Relaxed structures from a DFT study of the reaction SiH2Cl2(g) → SiHCl2* + H* (dissociative adsorption) at the two atoms of one dimer (bare Si and bare Si) on clean Ge(001)-2×1, with its top layer of Si

They can include metastable forms and reference structures, such as a clean host or a free molecule. Learned potentials proposed many of the starting structures, and made any amorphous part.

A slab (Cl2Ge96H34Si17), relaxed in r2SCAN+rVV10 with the first 64 atoms held:
149
Lattice="16.001 0 0 0 16.001 0 0 0 25" pbc="T T F"
H 2 0.829 6
H 6 0.829 6
H 10.001 0.829 6
H 14.001 0.829 6
H 2 3.171 6
H 6 3.171 6
H 10.001 3.171 6
H 14.001 3.171 6
H 2 4.829 6
H 6 4.829 6
H 10.001 4.829 6
H 14.001 4.829 6
H 2 7.171 6
H 6 7.171 6
H 10.001 7.171 6
H 14.001 7.171 6
H 2 8.83 6
H 6 8.83 6
H 10.001 8.83 6
H 14.001 8.83 6
H 2 11.172 6
H 6 11.172 6
H 10.001 11.172 6
H 14.001 11.172 6
H 2 12.83 6
H 6 12.83 6
H 10.001 12.83 6
H 14.001 12.83 6
H 2 15.172 6
H 6 15.172 6
H 10.001 15.172 6
H 14.001 15.172 6
Ge 2 2 7
Ge 6 2 7
Ge 10.001 2 7
Ge 14.001 2 7
Ge 2 6 7
Ge 6 6 7
Ge 10.001 6 7
Ge 14.001 6 7
Ge 2 10.001 7
Ge 6 10.001 7
Ge 10.001 10.001 7
Ge 14.001 10.001 7
Ge 2 14.001 7
Ge 6 14.001 7
Ge 10.001 14.001 7
Ge 14.001 14.001 7
Ge 0 2 8.414
Ge 4 2 8.414
Ge 8.001 2 8.414
Ge 12.001 2 8.414
Ge 0 6 8.414
Ge 4 6 8.414
Ge 8.001 6 8.414
Ge 12.001 6 8.414
Ge 0 10.001 8.414
Ge 4 10.001 8.414
Ge 8.001 10.001 8.414
Ge 12.001 10.001 8.414
Ge 0 14.001 8.414
Ge 4 14.001 8.414
Ge 8.001 14.001 8.414
Ge 12.001 14.001 8.414
Ge 4.013 0 9.828
Ge 7.928 0.002 9.824
Ge 15.924 0.001 9.822
Ge 4.074 4 9.819
Ge 7.987 4.001 9.824
Ge 12.077 4 9.817
Ge 15.985 4.001 9.825
Ge 4.013 8 9.828
Ge 7.929 7.999 9.825
Ge 12.015 8.001 9.825
Ge 15.924 8 9.822
Ge 4.077 12.001 9.821
Ge 7.987 12.001 9.825
Ge 12.076 12.001 9.82
Ge 15.988 12.001 9.826
Ge 12.015 15.999 9.825
Ge 1.956 0.001 11.124
Ge 2.04 4.002 11.118
Ge 10.044 4.002 11.114
Ge 1.957 7.999 11.124
Ge 9.965 8.003 11.127
Ge 2.044 12.001 11.121
Ge 10.042 12.002 11.119
Ge 9.965 15.998 11.127
Ge 6.031 4.001 11.35
Ge 5.966 0 11.355
Ge 13.963 0.001 11.354
Ge 14.033 4 11.352
Ge 5.966 8.001 11.356
Ge 13.963 8 11.354
Ge 6.036 12.001 11.355
Ge 14.036 12.001 11.352
Ge 1.995 2.006 12.495
Ge 10.013 2.002 12.484
Ge 1.997 5.997 12.499
Ge 10.012 6 12.487
Ge 2.001 10.001 12.494
Ge 10.005 10.006 12.495
Ge 2.001 14.001 12.498
Ge 10.003 13.996 12.498
Ge 5.995 2.004 12.831
Ge 13.983 2.001 12.831
Ge 5.996 5.998 12.83
Ge 13.984 5.999 12.83
Ge 6.001 10.001 12.835
Ge 13.999 10.002 12.831
Ge 6.001 14.001 12.834
Ge 13.999 14 12.83
Ge 0.112 1.893 14.13
Ge 8.15 1.907 14.091
Ge 3.864 2.107 14.142
Ge 11.862 2.127 14.148
Ge 3.867 5.895 14.145
Ge 11.864 5.873 14.149
Ge 0.111 6.107 14.131
Ge 8.149 6.094 14.095
Ge 0.126 9.898 14.136
Ge 8.131 9.897 14.136
Ge 3.872 10.106 14.14
Ge 11.874 10.105 14.137
Ge 3.874 13.898 14.141
Ge 11.875 13.896 14.14
Ge 0.125 14.103 14.138
Ge 8.129 14.104 14.139
Si 10.968 0.009 14.833
Si 1.004 4 14.848
Si 10.968 7.99 14.832
Si 2.957 0 14.854
Si 2.957 8.002 14.854
Si 1.04 12.001 14.854
Si 9.042 12 14.858
Si 9.026 4 14.963
Si 8.75 0.017 15.534
Si 8.751 7.985 15.535
Si 0.732 0.002 15.568
Si 3.228 4 15.577
H 6.056 3.97 15.551
Si 0.732 7.999 15.567
Si 3.263 12.001 15.574
Si 11.265 12 15.57
Si 11.318 4 15.67
H 8.255 3.996 16.657
Si 6.721 3.999 16.857
Cl 6.329 2.33 17.926
Cl 6.322 5.707 17.86

A slab (Cl2Ge96H34Si17), relaxed in r2SCAN+rVV10 with the first 64 atoms held:
149
Lattice="16.001 0 0 0 16.001 0 0 0 25" pbc="T T F"
H 2 0.829 6
H 6 0.829 6
H 10.001 0.829 6
H 14.001 0.829 6
H 2 3.171 6
H 6 3.171 6
H 10.001 3.171 6
H 14.001 3.171 6
H 2 4.829 6
H 6 4.829 6
H 10.001 4.829 6
H 14.001 4.829 6
H 2 7.171 6
H 6 7.171 6
H 10.001 7.171 6
H 14.001 7.171 6
H 2 8.83 6
H 6 8.83 6
H 10.001 8.83 6
H 14.001 8.83 6
H 2 11.172 6
H 6 11.172 6
H 10.001 11.172 6
H 14.001 11.172 6
H 2 12.83 6
H 6 12.83 6
H 10.001 12.83 6
H 14.001 12.83 6
H 2 15.172 6
H 6 15.172 6
H 10.001 15.172 6
H 14.001 15.172 6
Ge 2 2 7
Ge 6 2 7
Ge 10.001 2 7
Ge 14.001 2 7
Ge 2 6 7
Ge 6 6 7
Ge 10.001 6 7
Ge 14.001 6 7
Ge 2 10.001 7
Ge 6 10.001 7
Ge 10.001 10.001 7
Ge 14.001 10.001 7
Ge 2 14.001 7
Ge 6 14.001 7
Ge 10.001 14.001 7
Ge 14.001 14.001 7
Ge 0 2 8.414
Ge 4 2 8.414
Ge 8.001 2 8.414
Ge 12.001 2 8.414
Ge 0 6 8.414
Ge 4 6 8.414
Ge 8.001 6 8.414
Ge 12.001 6 8.414
Ge 0 10.001 8.414
Ge 4 10.001 8.414
Ge 8.001 10.001 8.414
Ge 12.001 10.001 8.414
Ge 0 14.001 8.414
Ge 4 14.001 8.414
Ge 8.001 14.001 8.414
Ge 12.001 14.001 8.414
Ge 4.012 0 9.826
Ge 7.924 0 9.82
Ge 12.014 0 9.826
Ge 15.923 0 9.821
Ge 4.077 4 9.82
Ge 7.989 4 9.826
Ge 12.075 4.002 9.824
Ge 15.987 4 9.827
Ge 4.013 8 9.826
Ge 7.924 8 9.818
Ge 12.014 8 9.826
Ge 15.926 8.001 9.821
Ge 4.077 12.001 9.82
Ge 7.989 12.001 9.826
Ge 12.075 11.999 9.824
Ge 15.987 12.001 9.827
Ge 1.956 0 11.121
Ge 9.959 -0.001 11.119
Ge 2.043 4.001 11.12
Ge 10.041 4.001 11.127
Ge 1.958 8.001 11.122
Ge 9.957 8 11.116
Ge 2.043 12.002 11.12
Ge 10.041 12.001 11.127
Ge 5.964 0 11.351
Ge 13.965 0 11.356
Ge 6.037 4 11.351
Ge 14.036 4.002 11.358
Ge 5.965 8 11.35
Ge 13.968 8 11.353
Ge 6.037 12.001 11.351
Ge 14.036 11.998 11.357
Ge 1.999 2.001 12.492
Ge 9.998 1.997 12.494
Ge 2.005 6 12.497
Ge 9.998 6.004 12.495
Ge 2.004 10.003 12.494
Ge 9.997 9.996 12.491
Ge 1.999 14.001 12.495
Ge 9.998 14.004 12.497
Ge 6 1.999 12.83
Ge 13.999 2.001 12.836
Ge 6.012 5.999 12.825
Ge 14.004 6.005 12.836
Ge 6.011 10.001 12.826
Ge 14.004 9.996 12.837
Ge 5.999 14.002 12.828
Ge 13.999 14 12.835
Ge 0.128 1.896 14.139
Ge 8.126 1.896 14.135
Ge 3.872 2.103 14.135
Ge 11.869 2.105 14.139
Ge 3.888 5.889 14.13
Ge 11.864 5.909 14.121
Ge 0.132 6.105 14.143
Ge 8.13 6.124 14.142
Ge 0.134 9.894 14.141
Ge 8.131 9.878 14.139
Ge 3.885 10.11 14.127
Ge 11.862 10.093 14.119
Ge 3.874 13.897 14.137
Ge 11.871 13.896 14.141
Ge 0.127 14.104 14.14
Ge 8.123 14.106 14.136
Si 9.029 4.011 14.832
Si 2.989 7.999 14.83
Si 9.027 11.991 14.83
Si 2.959 -0.001 14.852
Si 10.957 0 14.856
Si 1.043 4 14.853
Si 10.976 8.001 14.938
Si 1.043 12 14.853
Si 11.245 4.012 15.547
Si 11.243 11.989 15.546
Si 0.736 -0.001 15.574
Si 8.734 0.001 15.568
Si 3.268 4 15.568
Si 0.778 8 15.557
Si 8.69 8.002 15.638
Si 3.268 11.999 15.568
H 11.685 8.008 16.751
Cl 13.891 9.691 17.446
Cl 13.877 6.333 17.501
Si 12.798 8.022 17.789
H 12.217 8.047 19.14

A slab (Cl2Ge96H34Si17), relaxed in r2SCAN+rVV10 with the first 64 atoms held:
149
Lattice="16.001 0 0 0 16.001 0 0 0 25" pbc="T T F"
H 2 0.829 6
H 6 0.829 6
H 10.001 0.829 6
H 14.001 0.829 6
H 2 3.171 6
H 6 3.171 6
H 10.001 3.171 6
H 14.001 3.171 6
H 2 4.829 6
H 6 4.829 6
H 10.001 4.829 6
H 14.001 4.829 6
H 2 7.171 6
H 6 7.171 6
H 10.001 7.171 6
H 14.001 7.171 6
H 2 8.83 6
H 6 8.83 6
H 10.001 8.83 6
H 14.001 8.83 6
H 2 11.172 6
H 6 11.172 6
H 10.001 11.172 6
H 14.001 11.172 6
H 2 12.83 6
H 6 12.83 6
H 10.001 12.83 6
H 14.001 12.83 6
H 2 15.172 6
H 6 15.172 6
H 10.001 15.172 6
H 14.001 15.172 6
Ge 2 2 7
Ge 6 2 7
Ge 10.001 2 7
Ge 14.001 2 7
Ge 2 6 7
Ge 6 6 7
Ge 10.001 6 7
Ge 14.001 6 7
Ge 2 10.001 7
Ge 6 10.001 7
Ge 10.001 10.001 7
Ge 14.001 10.001 7
Ge 2 14.001 7
Ge 6 14.001 7
Ge 10.001 14.001 7
Ge 14.001 14.001 7
Ge 0 2 8.414
Ge 4 2 8.414
Ge 8.001 2 8.414
Ge 12.001 2 8.414
Ge 0 6 8.414
Ge 4 6 8.414
Ge 8.001 6 8.414
Ge 12.001 6 8.414
Ge 0 10.001 8.414
Ge 4 10.001 8.414
Ge 8.001 10.001 8.414
Ge 12.001 10.001 8.414
Ge 0 14.001 8.414
Ge 4 14.001 8.414
Ge 8.001 14.001 8.414
Ge 12.001 14.001 8.414
Ge 4.016 0 9.83
Ge 7.927 0 9.82
Ge 12.015 0 9.826
Ge 15.927 0 9.819
Ge 4.068 3.998 9.816
Ge 7.984 3.997 9.822
Ge 12.065 4.001 9.828
Ge 15.977 4.001 9.829
Ge 4.013 8 9.826
Ge 7.948 8.001 9.822
Ge 12.028 8 9.823
Ge 15.927 8.001 9.821
Ge 4.067 12.003 9.816
Ge 7.984 12.004 9.822
Ge 12.065 12 9.828
Ge 15.977 12 9.829
Ge 1.958 -0.001 11.122
Ge 9.959 -0.001 11.123
Ge 2.036 4 11.117
Ge 10.026 3.992 11.133
Ge 1.959 8 11.125
Ge 9.984 7.999 11.131
Ge 2.036 12 11.118
Ge 10.026 12.008 11.134
Ge 6.029 3.985 11.34
Ge 5.98 8 11.336
Ge 6.029 12.014 11.34
Ge 5.972 -0.001 11.357
Ge 13.971 0 11.351
Ge 14.026 4.011 11.364
Ge 13.977 8 11.36
Ge 14.026 11.989 11.364
Ge 2.003 2.002 12.492
Ge 10.003 1.99 12.5
Ge 2.003 5.996 12.496
Ge 10.068 5.994 12.496
Ge 2.004 10.003 12.494
Ge 10.069 10.004 12.495
Ge 2.003 13.998 12.495
Ge 10.004 14.01 12.503
Ge 6.006 1.999 12.839
Ge 14.007 1.999 12.827
Ge 5.983 5.992 12.799
Ge 5.982 10.007 12.799
Ge 6.006 14 12.838
Ge 14.009 14.002 12.826
Ge 13.984 6.008 12.852
Ge 13.985 9.992 12.853
Ge 0.132 1.899 14.137
Ge 3.874 2.105 14.136
Ge 11.886 2.096 14.135
Ge 3.877 5.89 14.139
Ge 8.115 5.982 14.094
Ge 0.127 6.104 14.135
Ge 0.128 9.898 14.135
Ge 8.114 10.021 14.092
Ge 3.876 10.111 14.139
Ge 3.876 13.896 14.139
Ge 11.888 13.906 14.137
Ge 0.131 14.102 14.139
Ge 8.134 1.878 14.152
Ge 11.858 6.014 14.174
Ge 11.859 9.987 14.173
Ge 8.132 14.124 14.154
Si 9.121 3.947 14.84
Si 2.973 8 14.848
Si 9.118 12.054 14.84
Si 2.963 0 14.852
Si 10.966 0 14.856
Si 1.044 4.003 14.854
Si 9.167 8.002 14.853
Si 1.045 11.998 14.855
Si 11.323 4.025 15.525
Si 11.381 8.001 15.538
Si 11.322 11.975 15.523
Si 0.741 0 15.568
Si 8.744 0.001 15.596
Si 3.271 3.996 15.579
Si 0.754 8.001 15.558
Si 3.272 12.004 15.58
H 8.012 8.003 16.691
Si 8.243 7.996 18.178
Cl 9.277 6.305 18.607
Cl 9.279 9.681 18.622
H 6.961 7.994 18.903
